AlInS2Se (Cc)

AlInS2Se was modelled from In2S2Se (I41md; itself a constructed crystal) by replacing 50% of the In by Al in an ordered pattern.

How was it computed?
We optimised the atoms and lattice with plane-wave r2SCAN in our DFT code, keeping the symmetry. We then ran the hybrid HSE06 (our DFT code) on the result. For comparison we relaxed it with PBEsol (our DFT code).

Computing times, on virtual CPUs of a shared AMD EPYC server
Method | k-points | One run
r2SCAN (our DFT code) | 5×5×5 | 2.4 min on 1 CPU
PBEsol (our DFT code) | 5×5×5 | 84 s on 1 CPU
r2SCAN+D4 (VASP) | 5×5×5 | not given
TASK (GPAW) | 5×5×5 | not given
M05-2X (VASP) | 3×3×3 | not given
HSE06 (our DFT code) | 3×3×3 | 76 s on 1 CPU
One run is the wall time to compute the 10-atom cell from scratch, at fixed geometry with those k-points, plus any analysis of its bands, orbitals and charges, which differs between methods.

The formation energy's elemental references include the S8 molecule.

Where are the atoms?
The crystal is monoclinic (Cc). Its primitive cell in POSCAR format:
AlInS2Se
1.0
-3.7607 3.7607 5.6479
3.4484 -3.4484 5.2489
3.6936 3.3812 -5.4484
S Se In Al
4 2 2 2
Direct
0.4691 0.2354 0.2531
0.966 0.2322 0.2469
0.9406 0.2169 0.7425
0.9481 0.7244 0.7575
0.6157 0.5724 0.9622
0.4034 0.8601 0.5377
0.2408 0.0167 0.2622
0.7286 0.0045 0.2378
0.7844 0.0092 0.7925
0.7419 0.4667 0.7075

What does the calculation predict?
Property | Method and value
Band gap (eV) | r2SCAN gives 2.30, HSE06 gives 2.86, PBEsol gives 1.78
Formation energy (eV/atom) | r2SCAN gives −0.953, PBEsol gives −0.755
Volume per atom (Å³) | r2SCAN gives 27.74, PBEsol gives 26.99
Mean static permittivity | r2SCAN gives 7.5, PBEsol gives 8.4

In r2SCAN the valence edge is mainly Se p and S p. M05-2X typically makes a semiconductor's gap 2.1 eV too wide. The hybrid M05-2X in the program VASP disagrees on the band gap, giving 5.36 eV.

What is known of its stability?
At 0 K, r2SCAN finds no imaginary vibration at the zone centre. Its r2SCAN energy of mixing from In2S2Se and Al2S2Se in the I41md structure is −4 meV/atom.